Relaxed structures from a DFT study of the reaction O-H* + (O)2SiCl2* → (O)3SiCl* + HCl (later ligand exchange; following O-H* + SiCl4 → O-SiCl3* + HCl and then O-H* + O-SiCl3* → (O)2SiCl2* + HCl; the grafted Si is bonded to two O of the surface) on amorphous SiO2 with 4.1 OH per nm²

They can include metastable forms and reference structures, such as a clean host or a free molecule. Learned potentials proposed many of the starting structures, and made any amorphous part.

A slab (ClH9O60Si30), relaxed in r2SCAN+rVV10 with the first 34 atoms held:
100
Lattice="12.0481 0 0 -0.1842 12.0409 0 0 0 25" pbc="T T F"
H 6.495 8.504 6
H 1.397 2.37 6.221
H 5.891 4.253 6.189
H 11.44 11.547 6.236
O 0.269 11.59 6.618
O 0.771 2.226 6.933
O 8.161 3.645 7.092
H 10.634 4.226 7.212
Si 6.606 3.958 7.436
Si 6.571 8.685 7.449
Si 0.771 0.764 7.654
O 7.192 10.182 7.744
H 2.94 4.14 7.884
Si 9.444 3.98 8.027
O 5.941 2.668 8.148
O 7.549 7.546 8.092
O 5.076 8.57 8.086
O 2.237 0.405 8.21
O 6.488 5.182 8.481
O 9.145 0.083 8.704
O 11.695 0.874 8.784
O 9.067 5.368 8.81
O 3.884 10.753 8.875
O 9.703 2.679 8.951
Si 7.654 6.183 8.968
Si 7.948 10.878 9
Si 3.326 0.06 9.346
Si 10.2 1.178 9.301
Si 4.285 9.267 9.312
O 8.806 9.659 9.647
O 2.968 8.441 9.835
O 6.863 11.426 10.101
O 5.329 9.28 10.562
O 2.308 11.819 10.685
Si 3.03 4.305 9.314
O 3.061 5.901 9.421
O 4.461 1.164 9.648
Si 5.346 2.512 9.651
O 4.388 3.752 9.987
O 1.817 3.597 10.115
O 7.338 6.432 10.527
Si 2.853 7.011 10.542
O 6.503 2.582 10.777
O 10.321 1.116 10.891
O 1.375 6.746 11.167
Si 9.103 9.515 11.278
O 11.7 3.349 11.403
Si 1.268 3.323 11.613
O 4.11 7.025 11.578
O 8.964 3.231 11.656
Si 7.012 11.53 11.711
Si 10.401 2.471 11.776
O 8.996 7.981 11.754
O 10.455 10.195 11.814
Si 4.984 8.37 11.921
Si 7.572 2.447 11.972
Si 7.7 7.021 11.982
Si 1.964 0.275 12.127
O 7.939 0.871 12.076
O 7.954 10.291 12.121
O 1.881 1.917 12.181
O 0.286 11.797 12.371
O 6.408 7.871 12.523
O 1.667 4.581 12.592
Si 1.125 6.126 12.647
O 5.729 11.447 12.69
O 4.035 9.24 12.896
O 8.103 5.863 13.026
Si 11.321 10.768 13.064
O 2.688 11.568 13.245
O 10.654 1.992 13.262
O 11.665 6.092 13.255
O 7.035 2.859 13.446
O 1.843 7.266 13.568
O 0.001 9.443 13.657
Si 3.331 10.249 13.958
H 7.601 10.049 14.15
Si 5.846 11.404 14.349
O 10.547 11.642 14.25
Si 1.057 8.445 14.398
Si 10.248 1.146 14.548
Si 8.553 5.582 14.563
Si 7.247 2.002 14.828
O 9.29 4.109 14.761
Si 11.308 6.306 14.848
O 7.12 10.54 14.822
O 6.108 0.87 14.9
O 8.67 1.215 14.878
O 9.731 6.649 14.95
O 2.246 9.438 14.865
O 4.482 10.783 14.94
O 0.151 7.546 15.429
O 11.604 4.876 15.612
O 7.303 5.74 15.552
O 10.928 2.144 15.687
Si 10.479 3.711 15.822
H 6.902 4.905 15.837
O 7.003 3.007 16.081
H 7.613 2.969 16.826
Cl 9.752 3.89 17.729

A slab (ClH9O60Si30), relaxed in r2SCAN+rVV10 with the first 34 atoms held:
100
Lattice="12.0481 0 0 -0.1842 12.0409 0 0 0 25" pbc="T T F"
H 6.495 8.504 6
H 1.397 2.37 6.221
H 5.891 4.253 6.189
H 11.44 11.547 6.236
O 0.269 11.59 6.618
O 0.771 2.226 6.933
O 8.161 3.645 7.092
H 10.634 4.226 7.212
Si 6.606 3.958 7.436
Si 6.571 8.685 7.449
Si 0.771 0.764 7.654
O 7.192 10.182 7.744
H 2.94 4.14 7.884
Si 9.444 3.98 8.027
O 5.941 2.668 8.148
O 7.549 7.546 8.092
O 5.076 8.57 8.086
O 2.237 0.405 8.21
O 6.488 5.182 8.481
O 9.145 0.083 8.704
O 11.695 0.874 8.784
O 9.067 5.368 8.81
O 3.884 10.753 8.875
O 9.703 2.679 8.951
Si 7.654 6.183 8.968
Si 7.948 10.878 9
Si 3.326 0.06 9.346
Si 10.2 1.178 9.301
Si 4.285 9.267 9.312
O 8.806 9.659 9.647
O 2.968 8.441 9.835
O 6.863 11.426 10.101
O 5.329 9.28 10.562
O 2.308 11.819 10.685
Si 3.026 4.291 9.332
O 3.022 5.885 9.497
O 4.474 1.166 9.667
Si 5.368 2.518 9.662
O 4.398 3.753 9.988
O 1.838 3.54 10.142
O 7.306 6.383 10.539
Si 2.842 7.029 10.592
O 6.56 2.669 10.767
O 10.407 1.089 10.892
Si 9.175 9.46 11.222
O 1.396 6.777 11.285
O 11.762 3.285 11.535
O 10.686 9.893 11.519
O 4.099 7.082 11.628
O 9.12 3.213 11.739
Si 1.326 3.274 11.658
O 8.973 7.941 11.692
Si 7.134 11.543 11.715
O 8.063 0.907 11.883
Si 10.505 2.355 11.897
Si 7.68 2.465 11.911
Si 4.961 8.436 11.934
Si 7.628 7.077 11.955
Si 1.985 0.235 12.14
O 8.167 10.374 12.107
O 1.916 1.866 12.233
O 0.33 11.672 12.308
O 6.412 8.025 12.461
O 1.734 4.533 12.621
Si 1.169 6.06 12.731
Si 11.485 10.439 12.807
O 5.943 11.579 12.83
O 4.089 9.33 12.949
O 7.863 6.103 13.221
O 11.678 6.043 13.267
O 2.69 11.572 13.293
O 10.788 1.783 13.38
O 7.221 2.759 13.435
O 0.269 9.188 13.399
O 1.974 7.06 13.735
O 10.497 11.107 13.91
Si 3.372 10.296 14.034
Si 10.415 0.588 14.406
Si 1.176 8.307 14.427
Si 5.941 11.566 14.494
O 8.806 0.704 14.575
O 9.664 7.299 14.65
Si 7.731 1.922 14.74
Si 11.037 6.452 14.721
Si 8.124 6.736 14.719
O 2.316 9.383 14.908
H 7.962 10.815 14.95
H 7.074 8.765 15.045
O 7.055 10.495 15.019
O 4.518 10.964 14.969
O 6.417 1.016 15.133
O 7.078 7.81 15.237
O 10.594 5.015 15.437
O 0.107 7.485 15.391
O 8.564 2.986 15.659
O 11.239 0.746 15.782
O 8.054 5.514 15.783
Si 9.193 4.431 16.104
H 11.25 1.589 16.239
Cl 9.576 4.228 18.081

A slab (ClH9O60Si30), relaxed in r2SCAN+rVV10 with the first 34 atoms held:
100
Lattice="12.0481 0 0 -0.1842 12.0409 0 0 0 25" pbc="T T F"
H 6.495 8.504 6
H 1.397 2.37 6.221
H 5.891 4.253 6.189
H 11.44 11.547 6.236
O 0.269 11.59 6.618
O 0.771 2.226 6.933
O 8.161 3.645 7.092
H 10.634 4.226 7.212
Si 6.606 3.958 7.436
Si 6.571 8.685 7.449
Si 0.771 0.764 7.654
O 7.192 10.182 7.744
H 2.94 4.14 7.884
Si 9.444 3.98 8.027
O 5.941 2.668 8.148
O 7.549 7.546 8.092
O 5.076 8.57 8.086
O 2.237 0.405 8.21
O 6.488 5.182 8.481
O 9.145 0.083 8.704
O 11.695 0.874 8.784
O 9.067 5.368 8.81
O 3.884 10.753 8.875
O 9.703 2.679 8.951
Si 7.654 6.183 8.968
Si 7.948 10.878 9
Si 3.326 0.06 9.346
Si 10.2 1.178 9.301
Si 4.285 9.267 9.312
O 8.806 9.659 9.647
O 2.968 8.441 9.835
O 6.863 11.426 10.101
O 5.329 9.28 10.562
O 2.308 11.819 10.685
Si 3.031 4.305 9.312
O 3.067 5.902 9.408
O 4.46 1.166 9.649
Si 5.346 2.513 9.65
O 4.385 3.752 9.987
O 1.817 3.601 10.114
O 7.341 6.431 10.53
Si 2.855 7.008 10.532
O 6.507 2.599 10.768
O 10.327 1.119 10.893
O 1.376 6.739 11.15
Si 9.116 9.523 11.277
O 11.707 3.349 11.409
O 8.971 3.241 11.646
Si 1.275 3.324 11.614
O 4.113 7.018 11.569
Si 7.023 11.527 11.714
Si 10.403 2.476 11.777
O 8.997 7.986 11.752
O 10.489 10.182 11.797
Si 4.978 8.369 11.913
Si 7.574 2.459 11.965
Si 7.698 7.039 11.977
Si 1.973 0.275 12.133
O 7.931 0.884 12.062
O 7.993 10.318 12.118
O 1.89 1.918 12.18
O 0.297 11.8 12.406
O 6.395 7.864 12.528
O 1.677 4.584 12.59
Si 1.128 6.128 12.632
O 5.751 11.422 12.704
O 4.016 9.228 12.882
O 8.075 5.885 13.047
Si 11.314 10.768 13.067
O 11.668 6.094 13.237
O 2.71 11.573 13.246
O 10.643 2.012 13.271
O 7.044 2.889 13.432
O 1.841 7.276 13.548
O -0.018 9.448 13.689
Si 3.338 10.243 13.952
O 10.498 11.642 14.233
Si 1.056 8.444 14.397
Si 5.852 11.408 14.365
Si 10.203 1.156 14.54
Si 8.574 5.594 14.558
O 8.615 1.168 14.822
Si 7.208 2.032 14.829
O 9.24 4.119 14.828
Si 11.33 6.284 14.837
H 7.969 10.844 14.814
O 6.071 0.892 14.859
O 9.754 6.648 14.945
O 2.247 9.437 14.859
O 7.075 10.501 14.902
O 4.506 10.734 14.935
O 0.173 7.52 15.427
H 6.653 6.347 15.485
O 11.603 4.84 15.567
O 7.322 5.667 15.589
O 10.852 2.132 15.709
Si 10.454 3.71 15.875
O 6.988 2.923 16.135
H 7.043 3.888 16.102
Cl 9.856 3.972 17.789

A slab (ClH9O60Si30), relaxed in r2SCAN+rVV10 with the first 34 atoms held:
100
Lattice="12.0481 0 0 -0.1842 12.0409 0 0 0 25" pbc="T T F"
H 6.495 8.504 6
H 1.397 2.37 6.221
H 5.891 4.253 6.189
H 11.44 11.547 6.236
O 0.269 11.59 6.618
O 0.771 2.226 6.933
O 8.161 3.645 7.092
H 10.634 4.226 7.212
Si 6.606 3.958 7.436
Si 6.571 8.685 7.449
Si 0.771 0.764 7.654
O 7.192 10.182 7.744
H 2.94 4.14 7.884
Si 9.444 3.98 8.027
O 5.941 2.668 8.148
O 7.549 7.546 8.092
O 5.076 8.57 8.086
O 2.237 0.405 8.21
O 6.488 5.182 8.481
O 9.145 0.083 8.704
O 11.695 0.874 8.784
O 9.067 5.368 8.81
O 3.884 10.753 8.875
O 9.703 2.679 8.951
Si 7.654 6.183 8.968
Si 7.948 10.878 9
Si 3.326 0.06 9.346
Si 10.2 1.178 9.301
Si 4.285 9.267 9.312
O 8.806 9.659 9.647
O 2.968 8.441 9.835
O 6.863 11.426 10.101
O 5.329 9.28 10.562
O 2.308 11.819 10.685
Si 3.035 4.306 9.313
O 3.072 5.903 9.415
O 4.462 1.164 9.649
Si 5.346 2.511 9.65
O 4.39 3.752 9.988
O 1.822 3.6 10.114
O 7.339 6.43 10.529
Si 2.855 7.01 10.538
O 6.51 2.586 10.768
O 10.324 1.118 10.892
O 1.374 6.739 11.151
Si 9.1 9.513 11.279
O 11.705 3.35 11.394
Si 1.272 3.325 11.611
O 4.108 7.025 11.578
O 8.973 3.235 11.657
Si 7.013 11.532 11.71
Si 10.41 2.473 11.778
O 8.992 7.98 11.757
O 10.452 10.196 11.812
Si 4.982 8.369 11.92
Si 7.58 2.45 11.96
Si 7.697 7.018 11.985
Si 1.961 0.275 12.127
O 7.943 0.874 12.063
O 7.952 10.292 12.124
O 1.883 1.917 12.18
O 0.284 11.796 12.369
O 6.405 7.871 12.522
O 1.667 4.583 12.59
Si 1.119 6.127 12.633
O 5.733 11.459 12.697
O 4.036 9.243 12.895
O 8.089 5.861 13.036
Si 11.316 10.771 13.064
O 11.655 6.099 13.229
O 2.684 11.567 13.245
O 10.67 2.004 13.266
O 7.03 2.861 13.431
O 1.836 7.271 13.551
O -0.007 9.447 13.66
Si 3.325 10.246 13.957
H 7.613 10.064 14.15
O 10.539 11.648 14.245
Si 1.048 8.441 14.392
Si 5.842 11.397 14.354
Si 10.238 1.153 14.544
Si 8.535 5.578 14.575
O 8.652 1.209 14.83
Si 7.237 2.003 14.806
O 9.244 4.097 14.801
Si 11.3 6.291 14.827
O 7.107 10.522 14.828
O 6.104 0.862 14.925
O 9.726 6.638 14.941
O 2.24 9.432 14.861
O 4.474 10.783 14.941
O 0.145 7.53 15.414
O 11.594 4.851 15.564
O 7.276 5.743 15.551
O 10.887 2.137 15.705
Si 10.454 3.711 15.852
H 6.98 4.91 15.947
O 6.996 3.007 16.068
H 6.547 2.609 16.818
Cl 9.838 3.954 17.772
